Relaxed structures from a DFT study of the reaction GeH4(g) → GeH3* + H* (dissociative adsorption) at the two atoms of one dimer (bare Ge and bare Ge) on clean Si(001)-2×1, with its top two layers of Ge

They can include metastable forms and reference structures, such as a clean host or a free molecule. Learned potentials proposed many of the starting structures, and made any amorphous part.

A slab (Ge33H36Si80), relaxed in r2SCAN+rVV10 with the first 64 atoms held:
149
Lattice="15.3748 0 0 0 15.3748 0 0 0 25" pbc="T T F"
H 1.922 0.789 6
H 5.766 0.789 6
H 9.609 0.789 6
H 13.453 0.789 6
H 1.922 3.055 6
H 5.766 3.055 6
H 9.609 3.055 6
H 13.453 3.055 6
H 1.922 4.633 6
H 5.766 4.633 6
H 9.609 4.633 6
H 13.453 4.633 6
H 1.922 6.899 6
H 5.766 6.899 6
H 9.609 6.899 6
H 13.453 6.899 6
H 1.922 8.476 6
H 5.766 8.476 6
H 9.609 8.476 6
H 13.453 8.476 6
H 1.922 10.742 6
H 5.766 10.742 6
H 9.609 10.742 6
H 13.453 10.742 6
H 1.922 12.32 6
H 5.766 12.32 6
H 9.609 12.32 6
H 13.453 12.32 6
H 1.922 14.586 6
H 5.766 14.586 6
H 9.609 14.586 6
H 13.453 14.586 6
Si 1.922 1.922 6.968
Si 5.766 1.922 6.968
Si 9.609 1.922 6.968
Si 13.453 1.922 6.968
Si 1.922 5.766 6.968
Si 5.766 5.766 6.968
Si 9.609 5.766 6.968
Si 13.453 5.766 6.968
Si 1.922 9.609 6.968
Si 5.766 9.609 6.968
Si 9.609 9.609 6.968
Si 13.453 9.609 6.968
Si 1.922 13.453 6.968
Si 5.766 13.453 6.968
Si 9.609 13.453 6.968
Si 13.453 13.453 6.968
Si 0 1.922 8.327
Si 3.844 1.922 8.327
Si 7.687 1.922 8.327
Si 11.531 1.922 8.327
Si 0 5.766 8.327
Si 3.844 5.766 8.327
Si 7.687 5.766 8.327
Si 11.531 5.766 8.327
Si 0 9.609 8.327
Si 3.844 9.609 8.327
Si 7.687 9.609 8.327
Si 11.531 9.609 8.327
Si 0 13.453 8.327
Si 3.844 13.453 8.327
Si 7.687 13.453 8.327
Si 11.531 13.453 8.327
Si 3.883 0 9.688
Si 7.675 0 9.682
Si 11.568 0 9.688
Si 15.36 0 9.681
Si 3.858 3.844 9.682
Si 7.651 3.844 9.688
Si 11.546 3.841 9.679
Si 15.336 3.844 9.687
Si 3.883 7.687 9.688
Si 7.674 7.688 9.68
Si 11.57 7.687 9.686
Si 15.361 7.687 9.682
Si 3.858 11.531 9.681
Si 7.651 11.531 9.689
Si 11.545 11.532 9.679
Si 15.335 11.531 9.687
Si 1.933 0 10.977
Si 9.62 -0.001 10.982
Si 1.91 3.844 10.978
Si 9.603 3.84 10.977
Si 1.934 7.688 10.978
Si 9.621 7.687 10.974
Si 1.91 11.532 10.977
Si 9.601 11.531 10.979
Si 5.788 0.001 11.11
Si 13.473 0 11.109
Si 5.746 3.845 11.11
Si 13.43 3.843 11.107
Si 5.787 7.688 11.109
Si 13.473 7.688 11.107
Si 5.745 11.531 11.109
Si 13.429 11.532 11.108
Si 1.921 1.922 12.308
Si 9.609 1.922 12.313
Si 1.921 5.765 12.309
Si 9.608 5.762 12.298
Si 1.919 9.611 12.307
Si 9.606 9.609 12.303
Si 1.921 13.453 12.307
Si 9.609 13.451 12.311
Si 5.767 1.923 12.494
Si 13.45 1.922 12.492
Si 5.768 5.767 12.495
Si 13.444 5.765 12.489
Si 5.767 9.61 12.493
Si 13.442 9.61 12.49
Si 5.766 13.453 12.494
Si 13.449 13.452 12.493
Ge 3.791 1.79 13.842
Ge 11.478 1.789 13.848
Ge 0.05 2.054 13.842
Ge 0.046 5.625 13.838
Ge 7.756 5.633 13.823
Ge 3.792 5.901 13.844
Ge 11.471 5.912 13.839
Ge 3.79 9.481 13.84
Ge 11.47 9.466 13.843
Ge 0.044 9.748 13.837
Ge 7.751 9.744 13.827
Ge 0.051 13.316 13.842
Ge 7.74 13.317 13.85
Ge 3.79 13.591 13.843
Ge 11.476 13.585 13.849
Ge 7.738 2.057 13.85
Ge 8.66 0 14.685
Ge 2.872 3.846 14.68
Ge 10.561 3.85 14.673
Ge 0.956 7.687 14.667
Ge 2.871 11.535 14.681
Ge 10.556 11.526 14.678
Ge 0.97 15.373 14.679
Ge 8.606 7.689 14.769
Ge 3.337 0.003 15.531
Ge 11.027 0 15.535
Ge 0.503 3.843 15.531
Ge 8.197 3.857 15.521
Ge 3.315 7.692 15.519
Ge 11.029 7.687 15.546
Ge 0.503 11.53 15.531
Ge 8.189 11.518 15.526
H 7.809 7.763 16.546
H 5.955 6.21 17.1
Ge 6.783 7.346 17.663
H 5.962 8.59 17.942
H 7.631 6.922 18.849

A slab (Ge33H36Si80), relaxed in r2SCAN+rVV10 with the first 64 atoms held:
149
Lattice="15.3748 0 0 0 15.3748 0 0 0 25" pbc="T T F"
H 1.922 0.789 6
H 5.766 0.789 6
H 9.609 0.789 6
H 13.453 0.789 6
H 1.922 3.055 6
H 5.766 3.055 6
H 9.609 3.055 6
H 13.453 3.055 6
H 1.922 4.633 6
H 5.766 4.633 6
H 9.609 4.633 6
H 13.453 4.633 6
H 1.922 6.899 6
H 5.766 6.899 6
H 9.609 6.899 6
H 13.453 6.899 6
H 1.922 8.476 6
H 5.766 8.476 6
H 9.609 8.476 6
H 13.453 8.476 6
H 1.922 10.742 6
H 5.766 10.742 6
H 9.609 10.742 6
H 13.453 10.742 6
H 1.922 12.32 6
H 5.766 12.32 6
H 9.609 12.32 6
H 13.453 12.32 6
H 1.922 14.586 6
H 5.766 14.586 6
H 9.609 14.586 6
H 13.453 14.586 6
Si 1.922 1.922 6.968
Si 5.766 1.922 6.968
Si 9.609 1.922 6.968
Si 13.453 1.922 6.968
Si 1.922 5.766 6.968
Si 5.766 5.766 6.968
Si 9.609 5.766 6.968
Si 13.453 5.766 6.968
Si 1.922 9.609 6.968
Si 5.766 9.609 6.968
Si 9.609 9.609 6.968
Si 13.453 9.609 6.968
Si 1.922 13.453 6.968
Si 5.766 13.453 6.968
Si 9.609 13.453 6.968
Si 13.453 13.453 6.968
Si 0 1.922 8.327
Si 3.844 1.922 8.327
Si 7.687 1.922 8.327
Si 11.531 1.922 8.327
Si 0 5.766 8.327
Si 3.844 5.766 8.327
Si 7.687 5.766 8.327
Si 11.531 5.766 8.327
Si 0 9.609 8.327
Si 3.844 9.609 8.327
Si 7.687 9.609 8.327
Si 11.531 9.609 8.327
Si 0 13.453 8.327
Si 3.844 13.453 8.327
Si 7.687 13.453 8.327
Si 11.531 13.453 8.327
Si 3.883 0 9.687
Si 7.675 0 9.681
Si 11.569 0 9.688
Si 15.36 0 9.681
Si 3.856 3.843 9.681
Si 7.651 3.844 9.688
Si 11.546 3.842 9.679
Si 15.334 3.844 9.688
Si 3.883 7.687 9.687
Si 7.674 7.687 9.68
Si 11.571 7.687 9.686
Si 15.361 7.688 9.682
Si 3.857 11.531 9.681
Si 7.651 11.531 9.688
Si 11.546 11.533 9.679
Si 15.335 11.531 9.688
Si 1.933 0 10.977
Si 9.621 0.002 10.981
Si 1.909 3.843 10.977
Si 9.602 3.843 10.977
Si 1.934 7.688 10.978
Si 9.622 7.689 10.973
Si 1.91 11.53 10.979
Si 9.603 11.533 10.976
Si 5.787 0 11.107
Si 13.473 0.001 11.109
Si 5.744 3.842 11.106
Si 13.429 3.845 11.109
Si 5.786 7.688 11.106
Si 13.473 7.687 11.108
Si 5.745 11.53 11.108
Si 13.43 11.53 11.109
Si 1.921 1.921 12.308
Si 9.608 1.924 12.312
Si 1.919 5.766 12.306
Si 9.608 5.765 12.299
Si 1.922 9.608 12.311
Si 9.606 9.612 12.299
Si 1.921 13.453 12.307
Si 9.609 13.453 12.309
Si 5.766 1.921 12.49
Si 13.448 1.922 12.492
Si 5.765 5.765 12.488
Si 13.442 5.767 12.493
Si 5.768 9.609 12.491
Si 13.443 9.608 12.492
Si 5.765 13.452 12.49
Si 13.45 13.453 12.492
Ge 3.792 1.784 13.842
Ge 11.476 1.792 13.848
Ge 0.049 2.055 13.841
Ge 7.736 2.056 13.846
Ge 0.046 5.625 13.838
Ge 7.751 5.624 13.815
Ge 3.791 5.896 13.838
Ge 11.468 5.914 13.845
Ge 3.796 9.473 13.845
Ge 11.468 9.463 13.842
Ge 0.046 9.745 13.84
Ge 7.754 9.741 13.82
Ge 0.05 13.317 13.84
Ge 7.738 13.318 13.842
Ge 3.791 13.588 13.84
Ge 11.478 13.589 13.847
Ge 8.656 -0.001 14.683
Ge 2.873 3.841 14.677
Ge 10.553 3.851 14.676
Ge 0.957 7.685 14.677
Ge 2.875 11.53 14.678
Ge 10.558 11.528 14.672
Ge 0.969 15.373 14.679
Ge 8.595 7.681 14.766
Ge 11.024 0.002 15.534
Ge 0.505 3.842 15.528
Ge 8.184 3.856 15.521
Ge 3.327 7.681 15.523
Ge 0.506 11.53 15.528
Ge 8.192 11.523 15.516
Ge 3.336 15.373 15.53
Ge 11.019 7.689 15.55
H 7.562 7.492 16.422
H 5.968 9.182 17.278
Ge 7.071 8.241 17.716
H 8.274 8.966 18.285
H 6.573 7.134 18.629
